Relaxed structures: Fm-3m CeO2(111) on Fm-3m BaF2(111)

4 cells of CeO2(111) on 3 of BaF2(111), with [1-10] along [1-21]; the film is strained by −1.7% and −1.7% in the plane and +2.1% along its normal. The learned potential PET-MAD placed the film on the substrate, for up to three pairs of terminations. DFT then relaxed up to 6 Å on each side of the interface, with the rest of the substrate held and the rest of the film rigid, and the same atoms of each slab alone.

The strained slab of Fm-3m CeO2(111) alone (24 Ce and 48 O atoms), relaxed in r2SCAN+rVV10:
72
Lattice="0 7.5386 0 -6.5286 -3.7693 0 0 0 30.72" pbc="T T F"
O -3.977 -2.106 6.596
O -0.713 -0.221 6.596
O -3.977 1.664 6.596
O -0.713 3.548 6.596
Ce -6.153 -2.106 7.394
Ce -2.889 -0.221 7.394
Ce -6.153 1.664 7.394
Ce -2.889 3.548 7.394
O -5.065 -0.221 8.204
O -1.801 1.664 8.204
O -5.065 3.548 8.204
O -1.801 5.433 8.204
O -6.153 -2.107 9.75
O -2.889 -0.222 9.75
O -6.153 1.663 9.75
O -2.889 3.547 9.75
Ce -5.065 -0.222 10.568
Ce -1.8 1.663 10.568
Ce -5.065 3.547 10.568
Ce -1.8 5.432 10.568
O -3.977 -2.107 11.371
O -0.712 -0.222 11.371
O -3.977 1.663 11.371
O -0.712 3.547 11.371
O -5.065 -0.223 12.956
O -1.801 1.662 12.956
O -5.065 3.546 12.956
O -1.801 5.431 12.956
Ce -3.977 -2.109 13.763
Ce -0.713 -0.224 13.763
Ce -3.977 1.661 13.763
Ce -0.713 3.546 13.763
O -6.153 -2.109 14.569
O -2.889 -0.224 14.569
O -6.153 1.661 14.569
O -2.889 3.545 14.569
O -3.977 -2.108 16.154
O -0.713 -0.223 16.154
O -3.977 1.662 16.154
O -0.713 3.546 16.154
Ce -6.153 -2.108 16.961
Ce -2.889 -0.224 16.961
Ce -6.153 1.661 16.961
Ce -2.889 3.546 16.961
O -5.065 -0.224 17.767
O -1.801 1.661 17.767
O -5.065 3.545 17.767
O -1.801 5.43 17.767
O -6.153 -2.109 19.341
O -2.889 -0.224 19.341
O -6.153 1.66 19.341
O -2.889 3.545 19.341
Ce -5.066 -0.225 20.139
Ce -1.802 1.66 20.139
Ce -5.066 3.545 20.139
Ce -1.802 5.429 20.139
O -3.976 -2.111 20.96
O -0.712 -0.226 20.96
O -3.976 1.659 20.96
O -0.712 3.543 20.96
O -5.063 -0.226 22.516
O -1.799 1.659 22.516
O -5.063 3.544 22.516
O -1.799 5.428 22.516
Ce -3.974 -2.113 23.33
Ce -0.71 -0.228 23.33
Ce -3.974 1.656 23.33
Ce -0.71 3.541 23.33
O -6.151 -2.112 24.127
O -2.886 -0.228 24.127
O -6.151 1.657 24.127
O -2.886 3.542 24.127
